Relaxed structures from a DFT study of interstitial H near the interface of Hf0.5Zr0.5O2/SiO2 on Si(001)

They can include metastable forms and reference structures, such as a clean host or a free molecule. Learned potentials proposed many of the starting structures, and made any amorphous part.

A periodic cell (H5Hf17O130Si122Zr16, charge -1), relaxed in r2SCAN:
290
Lattice="10.8885 0 0 0 10.8885 0 1.0861 -0.355 38.0228" pbc="T T T"
O 2.873 2.735 0.174
O 8.337 8.125 0.221
Si 4.053 3.861 0.292
Si 9.489 9.273 0.256
Si 1.61 1.733 0.424
Si 2.027 7.049 0.375
Si 4.127 9.393 0.422
Si 7.23 6.971 0.498
Si 7.539 1.805 0.563
Si 9.209 3.588 0.606
Si 0.266 8.152 1.542
Si 2.849 0.056 1.621
Si 8.512 0.028 1.712
Si 5.7 2.786 1.652
Si 3.052 5.47 1.727
Si 5.657 8.198 1.743
Si 8.335 5.389 1.806
Si 0.122 2.77 1.86
Si 4.296 1.385 2.979
Si 9.81 6.803 3.003
Si 1.551 9.535 3.003
Si 7.058 9.581 3.045
Si 1.583 4.165 3.075
Si 4.364 6.813 3.134
Si 9.803 1.302 3.2
Si 6.949 4.108 3.163
Si 5.652 0.034 4.387
Si 2.951 2.746 4.38
Si 8.369 2.713 4.449
Si 0.236 5.497 4.447
Si 2.933 8.197 4.393
Si 8.425 8.175 4.372
Si 5.667 5.475 4.539
Si 0.277 10.844 4.498
Si 1.626 1.381 5.794
Si 6.999 1.371 5.791
Si 4.27 4.091 5.808
Si 9.753 4.101 5.783
Si 7.078 6.846 5.81
Si 1.588 6.854 5.792
Si 9.753 9.507 5.802
Si 4.305 9.552 5.77
Si 8.38 0.005 7.124
Si 0.233 2.737 7.141
Si 5.654 2.74 7.147
Si 2.928 5.48 7.145
Si 5.681 8.2 7.146
Si 2.97 0.028 7.168
Si 8.411 5.46 7.171
Si 0.223 8.169 7.172
Si 4.33 1.392 8.534
Si 9.734 1.371 8.487
Si 1.578 4.125 8.505
Si 7.016 4.094 8.508
Si 4.311 6.82 8.503
Si 9.76 6.818 8.549
Si 1.586 9.54 8.508
Si 7.043 9.557 8.517
Si 11.073 -0.01 9.843
Si 5.708 0.038 9.88
Si 8.363 2.718 9.864
Si 2.97 2.795 9.853
Si 5.665 5.457 9.875
Si 11.112 5.453 9.899
Si 2.966 8.192 9.867
Si 8.383 8.187 9.893
Si 1.575 1.392 11.092
Si 9.696 4.095 11.213
Si 1.598 6.834 11.231
Si 7.002 6.827 11.241
Si 4.364 9.552 11.21
Si 7.041 1.373 11.301
Si 4.332 4.119 11.289
Si 9.721 9.549 11.283
Si 2.977 0.097 12.424
Si 11.073 2.667 12.454
Si 2.978 5.531 12.621
Si 8.35 5.47 12.596
Si 5.69 8.2 12.643
Si 11.124 8.185 12.597
Si 8.342 -0.025 12.713
Si 5.692 2.743 12.677
Si 1.543 4.056 13.727
Si 1.677 9.621 13.773
Si 9.744 6.828 13.95
Si 4.292 1.326 13.951
Si 9.793 1.338 13.952
Si 7.021 4.135 14.057
Si 4.261 6.946 14.061
Si 7.011 9.496 14.171
Si 2.637 2.535 15.087
Si 10.953 5.198 15.092
Si 0.565 0.198 15.193
Si 8.736 2.98 15.22
Si 5.85 5.791 15.327
Si 3.285 8.795 15.257
Si 5.107 10.417 15.264
Si 8.252 7.863 15.477
O 1.577 1.407 15.615
O 9.86 4.097 15.687
O 7.07 6.78 15.778
H 0.866 5.829 16.163
O 3.062 3.344 16.424
O 8.19 2.204 16.547
O 11.215 10.275 16.597
H 5.391 -0.034 16.661
O 5.072 5.462 16.716
O 2.501 8.685 16.721
O 8.927 8.138 16.949
Si 1.297 9.397 17.586
O 6.484 3.635 17.83
Si 7.847 2.778 18.031
Si 2.588 3.403 17.978
O 10.038 5.951 17.959
O 1.064 4.005 18.068
Si 5.303 4.702 18.123
Si 9.788 7.536 18.208
O 11.23 8.274 18.246
O 9.221 3.524 18.507
O 2.675 1.924 18.592
O 3.825 4.242 18.639
Si 10.504 4.543 18.649
O 1.98 10.297 18.736
O 7.38 1.607 19.008
O 5.933 5.636 19.275
Si 2.083 0.799 19.587
O 8.985 7.763 19.617
O 0.578 1.312 19.929
O 6.638 10.145 19.954
O 10.74 4.823 20.206
Si 7.515 0.605 20.265
O 9.121 0.327 20.359
Si 6.362 5.282 20.806
O 2.953 0.638 20.923
Si 10.355 1.082 21.06
O 7.813 4.635 21.058
Si 9.184 8.059 21.215
Hf 5.975 8.893 21.315
O 5.266 4.242 21.428
O 6.346 6.763 21.478
O 10.371 9.029 21.499
O 3.226 5.816 21.625
O 7.107 1.23 21.68
Zr 9.717 4.529 21.831
O 4.124 8.297 21.847
O 9.992 2.474 21.874
O 7.851 8.664 22.027
O 9.329 6.67 22.091
O 1.535 7.77 22.09
O 2.858 3.195 22.182
Si 3.87 4.439 22.194
Si 2.994 7.244 22.34
O 10.946 0.334 22.369
O 5.35 10.356 22.573
Hf 3.193 1.128 22.855
Zr 0.668 9.28 23.099
O 11.288 4.813 23.161
Zr 7.554 6.701 23.346
O 2.554 10.038 23.311
Hf 6.549 0.9 23.574
O 4.933 2.026 23.579
O 1.576 1.867 23.745
O 3.803 4.705 23.837
O 6.433 5.097 23.804
O 8.832 4.889 23.928
Hf 10.417 1.624 23.98
O 8.383 2.029 24.028
O 3.291 7.268 24.006
O 5.832 7.662 24.066
Zr 4.397 9.251 24.129
Hf 1.871 3.861 24.222
O 11.4 7.856 24.628
O 10.617 -0.178 24.782
Zr 10.387 6.024 24.772
O 8.672 7.44 24.848
O 6.253 10.148 24.867
Zr 7.447 3.659 25.017
Hf 4.976 5.989 25.013
O 3.722 0.423 25.125
O 11.005 3.133 25.311
O 1.369 5.514 25.472
O 6.563 1.667 25.606
O 5.529 4.079 25.855
O 2.725 3.065 25.95
Hf 2.063 7.371 26.002
O 3.624 8.798 25.995
Zr 4.599 2.208 26.066
O 6.643 6.245 26.374
O 3.698 6.237 26.53
O 8.645 9.685 26.556
O 9.78 6.01 26.67
Hf 10.481 10.501 26.808
Zr 6.803 10.581 26.77
O 7.938 3.725 26.93
Hf 8.252 7.539 26.865
O 1.172 9.156 26.895
Zr 2.995 10.448 26.947
O 1.481 0.841 26.957
O 9.95 1.53 27.076
Hf 0.963 2.781 27.21
O 4.837 0.42 27.433
O 6.535 8.744 27.663
H 4.481 4.6 27.871
Zr 6.339 4.829 27.902
O 5.248 2.812 27.971
O 1.693 6.907 28.016
O 9.842 7.9 28.203
O 7.433 0.949 28.277
O 10.381 3.93 28.272
Hf 8.838 2.524 28.4
O 2.306 3.832 28.422
Zr 3.267 5.704 28.61
O 7.958 6.09 28.591
Hf 9.893 5.854 28.845
O 2.753 9.611 28.922
O 10.568 10.37 28.93
O 5.182 6.434 28.997
Zr 11.617 8.528 29.03
Zr 5.736 1.542 29.362
O 0.954 1.891 29.434
O 7.247 3.417 29.481
Hf 5.816 8.295 29.506
O 3.737 1.408 29.938
O 5.419 10.375 29.878
O 11.067 6.928 30.232
O 9.267 1.912 30.329
Hf 2.426 2.947 30.258
O 3.034 5.062 30.503
O 7.428 8.147 30.501
Zr 10.876 0.536 30.638
Hf 3.508 10.278 30.593
O 9.526 4.686 30.828
O 4.374 8.405 30.986
O 0.94 9.369 30.962
O 5.818 2.496 31.348
Zr 7.903 3.258 31.452
O 1.995 0.838 31.701
O 1.059 3.7 31.663
Si 10.586 4.5 32.021
Si 7.744 8.402 32.057
O 3.468 3.303 32.214
O 7.091 4.961 32.174
Hf 11.195 7.856 32.209
O 9.905 0.136 32.383
O 2.398 7.194 32.366
O 9.204 7.856 32.353
O 7.495 9.96 32.394
Zr 2.515 5.152 32.549
Si 4.832 2.57 32.633
O 7.806 1.716 32.713
O 11.233 5.8 32.722
O 3.22 9.817 32.798
O 6.524 7.612 32.893
Si 8.425 0.263 33.008
Hf 4.076 7.938 33.034
Si 2.781 0.463 33.092
O 4.3 1.092 33.07
O 4.757 5.945 33.076
O 9.811 3.577 33.152
Si 6.399 5.955 33.204
O 5.45 3.323 33.951
O 11.24 8.71 34.021
O 1.949 0.77 34.415
O 2.451 5.197 34.53
O 8.268 0.08 34.636
O 7.219 5.835 34.616
Si 10.014 3.442 34.8
O 3.431 7.626 34.917
O 11.531 2.879 35.176
O 8.814 2.524 35.349
O 9.675 4.914 35.372
O 9.289 7.471 35.353
Si 10.79 8.141 35.444
Si 1.977 1.949 35.532
O 3.504 2.543 35.455
Si 5.128 2.809 35.472
Si 2.466 6.463 35.532
Si 7.833 1.26 35.644
O 6.222 1.591 35.643
Si 8.524 6.059 35.562
O 11.848 6.987 35.855
O 5.452 3.823 36.717
O 10.831 9.235 36.689
O 1.882 1.266 37.008
O 2.901 5.894 37.003
O 8.191 0.794 37.147
O 7.908 5.989 37.072
H 5.862 9.613 37.237
H 10.791 3.665 37.307
O 4.129 7.903 37.977

A periodic cell (H5Hf17O130Si122Zr16, charge -1), relaxed in r2SCAN:
290
Lattice="10.8885 0 0 0 10.8885 0 1.0861 -0.355 38.0228" pbc="T T T"
O 2.85 2.75 0.175
O 8.31 8.13 0.222
Si 4.029 3.877 0.289
Si 9.453 9.286 0.256
Si 1.586 1.753 0.428
Si 2.001 7.068 0.371
Si 4.104 9.41 0.421
Si 7.192 6.984 0.497
Si 7.505 1.813 0.56
Si 9.18 3.594 0.604
Si 0.238 8.166 1.536
Si 2.823 0.071 1.618
Si 8.48 0.038 1.712
Si 5.673 2.8 1.651
Si 3.023 5.484 1.722
Si 5.629 8.212 1.747
Si 8.304 5.398 1.798
Si 0.094 2.782 1.864
Si 4.271 1.395 2.976
Si 9.782 6.811 2.994
Si 1.525 9.545 2.997
Si 7.032 9.59 3.046
Si 1.558 4.177 3.073
Si 4.337 6.821 3.131
Si 9.777 1.309 3.197
Si 6.924 4.117 3.16
Si 5.625 0.042 4.384
Si 8.343 2.719 4.444
Si 2.925 2.754 4.376
Si 0.209 5.506 4.441
Si 2.906 8.204 4.387
Si 8.401 8.181 4.367
Si 0.253 -0.039 4.493
Si 5.641 5.481 4.534
Si 1.603 1.385 5.787
Si 6.976 1.375 5.785
Si 4.247 4.094 5.803
Si 9.729 4.105 5.776
Si 7.055 6.85 5.804
Si 1.564 6.859 5.784
Si 9.731 9.51 5.796
Si 4.281 9.556 5.764
Si 8.357 0.007 7.115
Si 0.209 2.739 7.132
Si 5.63 2.741 7.14
Si 2.905 5.483 7.136
Si 5.657 8.202 7.138
Si 2.946 0.03 7.16
Si 8.387 5.461 7.164
Si 11.089 8.171 7.166
Si 4.309 1.389 8.526
Si 9.712 1.371 8.478
Si 1.557 4.125 8.493
Si 6.994 4.093 8.5
Si 4.29 6.819 8.494
Si 9.739 6.817 8.54
Si 1.565 9.539 8.502
Si 7.024 9.556 8.506
Si 11.05 -0.013 9.833
Si 2.949 2.793 9.839
Si 5.689 0.033 9.87
Si 8.341 2.716 9.854
Si 5.643 5.455 9.866
Si 11.092 5.45 9.888
Si 2.945 8.188 9.859
Si 8.362 8.184 9.882
Si 1.555 1.389 11.077
Si 9.676 4.092 11.2
Si 1.579 6.827 11.221
Si 6.986 6.822 11.23
Si 4.351 9.542 11.2
Si 7.021 1.365 11.291
Si 4.312 4.111 11.277
Si 9.699 9.543 11.272
Si 2.964 0.093 12.401
Si 11.05 2.66 12.437
Si 2.958 5.519 12.608
Si 8.334 5.466 12.587
Si 5.676 8.187 12.638
Si 11.102 8.178 12.584
Si 8.322 -0.034 12.703
Si 5.672 2.734 12.665
Si 1.519 4.045 13.711
Si 1.667 9.612 13.741
Si 4.273 1.314 13.936
Si 9.777 1.328 13.935
Si 9.728 6.821 13.945
Si 7.009 4.121 14.041
Si 4.252 6.917 14.05
Si 6.996 9.486 14.167
Si 2.616 2.522 15.066
Si 10.933 5.185 15.084
Si 0.554 0.184 15.163
Si 8.719 2.964 15.209
Si 3.273 8.768 15.216
Si 5.085 10.402 15.249
Si 5.843 5.763 15.325
Si 8.236 7.851 15.478
O 1.56 1.393 15.607
O 9.839 4.083 15.678
O 7.051 6.768 15.766
H 0.842 5.815 16.157
O 3.048 3.355 16.388
O 8.165 2.185 16.53
O 11.19 10.232 16.549
H 5.356 -0.053 16.649
O 5.103 5.405 16.726
O 2.472 8.626 16.667
O 8.899 8.106 16.961
Si 1.276 9.347 17.526
Si 2.577 3.39 17.942
O 6.467 3.552 17.894
Si 7.851 2.717 18.035
O 1.055 3.988 18.045
O 10.013 5.915 17.968
Si 5.305 4.65 18.139
Si 9.776 7.503 18.208
O 11.221 8.234 18.214
O 2.654 1.892 18.511
O 9.223 3.476 18.492
O 3.814 4.205 18.631
Si 10.494 4.505 18.641
O 1.974 10.255 18.657
O 7.448 1.508 18.997
O 5.929 5.588 19.294
Si 2.073 0.757 19.491
O 9.011 7.745 19.634
O 0.575 1.257 19.878
O 6.666 10.072 19.982
O 10.744 4.762 20.2
Si 7.545 0.532 20.279
O 9.147 0.23 20.413
O 2.979 0.579 20.803
Si 6.398 5.201 20.807
O 7.844 4.533 21.019
Si 10.4 1.008 21.052
Si 9.216 7.995 21.24
Hf 6.014 8.8 21.335
O 5.317 4.147 21.435
O 6.403 6.665 21.514
O 10.413 8.94 21.573
O 7.123 1.192 21.676
O 3.284 5.732 21.676
Zr 9.726 4.451 21.824
O 4.159 8.213 21.843
O 10.037 2.394 21.873
O 2.876 3.13 22.117
O 9.342 6.582 22.074
O 7.887 8.591 22.054
Si 3.922 4.34 22.2
O 1.582 7.67 22.177
O 11.067 0.273 22.333
Si 3.053 7.162 22.384
O 5.429 10.256 22.597
Hf 3.181 1.04 22.716
O 11.317 4.777 23.121
Zr 0.731 9.222 23.147
O 2.632 9.988 23.282
Zr 7.604 6.632 23.383
O 4.893 1.891 23.529
Hf 6.607 0.826 23.577
O 1.652 1.797 23.733
O 3.88 4.539 23.863
O 8.878 4.846 23.935
O 6.477 4.992 23.853
Hf 10.474 1.534 23.968
O 8.451 1.935 24.035
O 3.386 7.16 24.039
O 5.896 7.601 24.07
Hf 1.865 3.817 24.171
Zr 4.45 9.191 24.178
Zr 10.466 6.005 24.738
O 11.504 7.841 24.715
O 8.794 7.445 24.795
O 10.73 10.633 24.774
O 6.321 10.103 24.911
Hf 5.048 5.912 25.025
Zr 7.525 3.588 25.07
O 3.839 0.257 25.184
O 11.018 3.057 25.262
O 1.434 5.465 25.427
O 6.556 1.683 25.525
Zr 4.515 2.248 25.731
O 2.679 3.054 25.918
O 5.594 4.029 26
O 3.672 8.689 26.017
Hf 2.147 7.293 26.082
O 6.76 6.279 26.331
O 8.716 9.764 26.509
O 3.771 6.016 26.554
O 9.889 5.957 26.634
Hf 8.424 7.578 26.827
Hf 10.607 10.444 26.834
Zr 6.835 10.536 26.819
O 1.548 0.784 26.971
O 8.01 3.741 26.961
O 1.339 9.124 26.969
Zr 3.161 10.43 27.02
O 9.984 1.465 27.095
Hf 0.969 2.7 27.194
O 4.552 1.259 27.481
H 5.053 9.829 27.552
O 6.923 8.672 27.741
Zr 6.54 4.996 27.956
O 1.871 6.834 28.103
O 10.045 7.898 28.088
O 7.259 1.127 28.18
O 10.408 3.885 28.269
Hf 8.878 2.476 28.426
O 2.258 3.763 28.393
O 4.92 3.856 28.618
Zr 3.418 5.478 28.581
O 8.125 6.123 28.607
Hf 10.051 5.835 28.806
O 5.214 6.548 28.866
O 10.626 10.326 28.931
O 2.811 9.708 29.037
Zr 0.868 8.52 29.073
Zr 5.584 1.929 29.235
Hf 5.733 8.486 29.366
O 0.906 1.869 29.466
O 7.301 3.447 29.454
O 5.439 -0.271 29.814
O 3.726 1.57 30.036
O 11.093 6.933 30.228
O 9.227 1.856 30.335
Hf 2.33 2.991 30.287
O 2.861 5.138 30.461
O 7.278 8.224 30.454
Zr 10.872 0.488 30.667
Hf 3.628 10.436 30.659
O 9.553 4.665 30.819
O 4.45 8.553 31.016
O 11.764 9.376 31.002
O 5.833 2.566 31.341
Zr 7.904 3.26 31.46
O 1.952 0.87 31.724
O 1.038 3.703 31.763
Si 7.661 8.441 31.997
Si 10.563 4.521 32.056
O 3.48 3.408 32.173
O 7.086 4.983 32.161
Hf 11.122 7.876 32.215
O 2.383 7.249 32.346
O 9.133 7.893 32.254
O 9.868 0.135 32.406
O 7.439 9.993 32.386
Si 4.817 2.638 32.603
Zr 2.496 5.214 32.554
O 7.788 1.743 32.741
O 11.193 5.837 32.739
O 3.214 9.87 32.837
O 6.494 7.634 32.883
Si 8.383 0.274 33.013
O 4.254 1.158 33.014
O 4.727 5.973 33.044
Hf 4.063 7.986 33.013
Si 2.742 0.504 33.111
O 9.756 3.613 33.176
Si 6.374 5.978 33.181
O 5.423 3.355 33.948
O 11.172 8.735 34.019
O 1.918 0.807 34.435
O 2.418 5.238 34.531
O 8.219 0.084 34.641
O 7.178 5.852 34.605
Si 9.971 3.462 34.821
O 3.419 7.66 34.91
O 11.495 2.914 35.188
O 8.785 2.527 35.369
O 9.625 4.928 35.401
O 9.25 7.483 35.352
Si 10.746 8.162 35.447
Si 1.944 1.991 35.544
O 3.472 2.581 35.453
Si 5.098 2.837 35.465
Si 2.446 6.508 35.527
Si 7.792 1.268 35.646
O 6.182 1.611 35.637
Si 8.473 6.077 35.562
O 11.827 7.029 35.855
O 5.428 3.844 36.716
O 10.782 9.258 36.69
O 1.852 1.301 37.016
O 2.875 5.923 36.996
O 7.85 6.019 37.07
O 8.139 0.799 37.152
H 5.842 9.628 37.237
H 10.77 3.675 37.311
O 4.106 7.921 37.981

A periodic cell (H5Hf17O130Si122Zr16, charge -1), relaxed in r2SCAN:
290
Lattice="10.8885 0 0 0 10.8885 0 1.0861 -0.355 38.0228" pbc="T T T"
O 2.856 2.733 0.167
O 8.314 8.106 0.224
Si 4.037 3.858 0.283
Si 9.458 9.261 0.258
Si 1.59 1.737 0.414
Si 2 7.041 0.376
Si 4.104 9.382 0.418
Si 7.514 1.789 0.527
Si 7.2 6.958 0.503
Si 9.185 3.578 0.593
Si 0.242 8.145 1.542
Si 2.826 0.051 1.61
Si 5.683 2.773 1.636
Si 8.482 0.021 1.702
Si 3.031 5.461 1.723
Si 5.633 8.191 1.746
Si 8.312 5.375 1.802
Si 0.098 2.764 1.854
Si 4.276 1.377 2.968
Si 9.787 6.791 2.999
Si 1.53 9.529 2.998
Si 7.036 9.574 3.042
Si 1.561 4.157 3.071
Si 4.341 6.803 3.132
Si 9.779 1.293 3.191
Si 6.928 4.092 3.156
Si 5.631 0.026 4.383
Si 2.932 2.736 4.373
Si 8.349 2.702 4.445
Si 0.217 5.489 4.444
Si 2.912 8.189 4.39
Si 8.405 8.166 4.368
Si 5.647 5.462 4.532
Si 0.255 10.836 4.492
Si 1.608 1.371 5.788
Si 6.98 1.36 5.788
Si 4.252 4.08 5.804
Si 9.735 4.09 5.779
Si 1.569 6.845 5.789
Si 7.059 6.835 5.804
Si 4.287 9.543 5.767
Si 9.735 9.497 5.798
Si 8.362 -0.005 7.121
Si 0.217 2.728 7.137
Si 5.637 2.73 7.145
Si 2.911 5.47 7.141
Si 5.663 8.19 7.141
Si 2.952 0.019 7.164
Si 8.394 5.45 7.168
Si 0.205 8.159 7.17
Si 4.313 1.382 8.533
Si 9.718 1.36 8.483
Si 1.562 4.115 8.502
Si 7 4.083 8.506
Si 4.296 6.809 8.499
Si 9.744 6.808 8.547
Si 1.571 9.53 8.507
Si 7.028 9.545 8.514
Si 11.058 -0.02 9.841
Si 5.694 0.028 9.879
Si 8.351 2.708 9.862
Si 2.955 2.785 9.852
Si 5.65 5.447 9.872
Si 11.098 5.443 9.898
Si 2.952 8.181 9.865
Si 8.368 8.177 9.892
Si 1.56 1.381 11.093
Si 9.685 4.083 11.214
Si 1.586 6.823 11.23
Si 6.989 6.815 11.24
Si 4.351 9.54 11.209
Si 7.029 1.362 11.3
Si 4.319 4.108 11.288
Si 9.709 9.539 11.283
Si 2.964 0.085 12.422
Si 11.061 2.656 12.459
Si 2.967 5.521 12.622
Si 8.337 5.457 12.597
Si 5.679 8.189 12.643
Si 11.113 8.175 12.597
Si 8.333 -0.034 12.713
Si 5.682 2.733 12.675
Si 1.535 4.045 13.731
Si 1.667 9.609 13.775
Si 4.282 1.314 13.946
Si 9.734 6.815 13.948
Si 9.782 1.326 13.959
Si 7.011 4.122 14.061
Si 4.253 6.933 14.062
Si 7.004 9.484 14.169
Si 2.634 2.523 15.089
Si 10.942 5.187 15.093
Si 0.559 0.187 15.198
Si 8.725 2.967 15.23
Si 5.844 5.779 15.331
Si 3.281 8.785 15.254
Si 5.101 10.408 15.26
Si 8.246 7.852 15.478
O 1.571 1.398 15.616
O 9.849 4.086 15.692
O 7.064 6.77 15.781
H 0.855 5.822 16.161
O 3.072 3.32 16.43
O 8.182 2.195 16.561
O 11.217 10.268 16.606
H 5.381 -0.042 16.657
O 5.071 5.448 16.723
O 2.505 8.679 16.722
O 8.927 8.127 16.948
Si 1.302 9.387 17.589
O 6.488 3.631 17.853
Si 7.847 2.769 18.048
Si 2.59 3.389 17.981
O 10.034 5.939 17.958
O 1.066 3.993 18.056
Si 5.302 4.697 18.133
Si 9.793 7.527 18.205
O 11.236 8.259 18.241
O 9.227 3.511 18.516
O 2.668 1.915 18.607
O 3.825 4.23 18.645
Si 10.509 4.532 18.643
O 1.985 10.283 18.745
O 7.381 1.603 19.035
O 5.925 5.64 19.283
Si 2.082 0.783 19.598
O 8.999 7.762 19.618
O 0.573 1.282 19.943
O 6.62 10.148 19.999
O 10.762 4.816 20.197
Si 7.505 0.607 20.299
O 9.108 0.313 20.391
Si 6.383 5.289 20.805
O 2.955 0.629 20.935
O 7.837 4.645 21.042
Si 10.351 1.067 21.077
Si 9.221 8.062 21.212
O 5.304 4.237 21.441
Hf 5.988 8.893 21.369
O 6.373 6.769 21.483
O 10.428 9.012 21.486
O 7.1 1.235 21.713
O 3.269 5.812 21.67
Zr 9.736 4.516 21.817
O 10.003 2.466 21.882
O 4.132 8.297 21.87
O 7.89 8.666 22.033
O 9.368 6.671 22.091
O 2.898 3.193 22.205
Si 3.919 4.432 22.225
O 1.551 7.727 22.17
O 10.936 0.317 22.388
Si 3.025 7.235 22.387
O 5.347 10.369 22.623
Hf 3.226 1.109 22.865
O 11.314 4.796 23.134
Zr 0.688 9.283 23.122
Zr 7.598 6.72 23.347
O 2.571 10.027 23.333
Hf 6.559 0.903 23.618
O 4.944 2.043 23.62
O 1.597 1.839 23.732
O 6.464 5.115 23.804
O 3.852 4.693 23.868
O 8.865 4.901 23.911
Hf 10.442 1.591 24.009
O 8.412 2.009 24.035
O 3.344 7.263 24.058
O 5.872 7.687 24.053
Hf 1.891 3.846 24.192
Zr 4.413 9.265 24.189
Zr 10.443 6.048 24.722
O 11.459 7.883 24.683
O 10.641 -0.221 24.796
O 8.726 7.479 24.828
O 6.268 10.161 24.924
Zr 7.507 3.657 24.992
Hf 5.036 6.004 25.014
O 3.759 0.4 25.14
O 11.037 3.12 25.299
O 1.423 5.518 25.407
O 6.576 1.701 25.62
O 2.743 3.054 25.926
O 5.614 4.113 25.881
Hf 2.095 7.345 26.033
Zr 4.619 2.276 26.065
O 3.677 8.778 26.067
O 6.711 6.283 26.349
O 9.851 6.037 26.61
O 3.752 6.119 26.586
O 8.633 9.714 26.589
Hf 10.512 10.457 26.834
Zr 6.797 10.574 26.837
O 1.487 0.815 26.898
O 8.052 3.71 26.885
Hf 8.313 7.557 26.858
O 1.258 9.128 26.947
Zr 3.02 10.472 26.978
O 9.973 1.489 27.071
Hf 0.999 2.761 27.203
O 4.809 0.643 27.451
O 6.495 8.726 27.658
Zr 6.522 4.82 27.865
O 1.538 6.729 27.977
O 5.088 3.168 28.073
O 7.404 1.039 28.245
O 10.439 3.926 28.231
O 9.921 7.95 28.16
Hf 8.916 2.506 28.418
O 2.336 3.838 28.379
O 8.107 6.064 28.521
Zr 3.275 5.738 28.591
Hf 10.065 5.878 28.765
H 3.623 7.698 28.884
O 10.602 10.366 28.93
O 5.326 6.111 28.965
O 2.657 9.897 29.008
Zr 11.697 8.546 29.058
Zr 5.706 1.688 29.309
O 0.965 1.905 29.4
O 7.298 3.421 29.445
Hf 5.598 8.152 29.404
O 5.414 10.442 29.754
O 3.772 1.529 29.987
Hf 2.403 3.002 30.242
O 11.108 6.946 30.229
O 9.298 1.911 30.329
O 2.958 5.128 30.468
O 7.211 8.046 30.457
Hf 3.613 10.39 30.626
Zr 10.913 0.525 30.651
O 9.553 4.687 30.794
O 11.758 9.38 30.992
O 4.436 8.521 31.066
O 5.841 2.553 31.325
Zr 7.922 3.287 31.449
O 1.978 0.88 31.696
O 1.062 3.718 31.683
Si 10.585 4.52 32.012
Si 7.652 8.398 31.96
O 3.488 3.381 32.173
O 7.089 4.984 32.178
O 9.138 7.884 32.226
Hf 11.126 7.874 32.208
O 7.465 9.977 32.271
O 9.887 0.136 32.367
O 2.382 7.24 32.368
Zr 2.51 5.205 32.546
Si 4.832 2.62 32.597
O 7.801 1.726 32.677
O 11.21 5.823 32.721
O 3.193 9.86 32.837
Si 8.389 0.252 32.948
O 6.509 7.639 32.925
O 4.279 1.135 33.002
Si 2.756 0.504 33.089
O 9.788 3.598 33.133
O 4.729 5.976 33.055
Hf 4.049 7.986 33.058
Si 6.374 5.98 33.199
O 5.439 3.341 33.937
O 11.161 8.717 34.022
O 1.925 0.815 34.407
O 2.429 5.215 34.524
O 8.193 0.055 34.576
O 7.163 5.829 34.627
Si 9.984 3.444 34.783
O 3.402 7.642 34.943
O 11.509 2.912 35.17
O 8.805 2.487 35.306
O 3.488 2.568 35.441
O 9.617 4.9 35.373
O 9.24 7.459 35.354
Si 10.738 8.134 35.446
Si 1.956 1.987 35.527
Si 5.114 2.822 35.455
Si 2.432 6.474 35.535
Si 7.805 1.238 35.602
O 6.197 1.595 35.619
Si 8.471 6.05 35.566
O 11.808 6.987 35.846
O 5.44 3.824 36.711
O 10.787 9.227 36.691
O 1.861 1.292 36.998
O 2.855 5.891 37.005
O 8.17 0.777 37.108
O 7.866 5.98 37.08
H 5.841 9.597 37.232
H 10.772 3.667 37.301
O 4.108 7.89 37.978
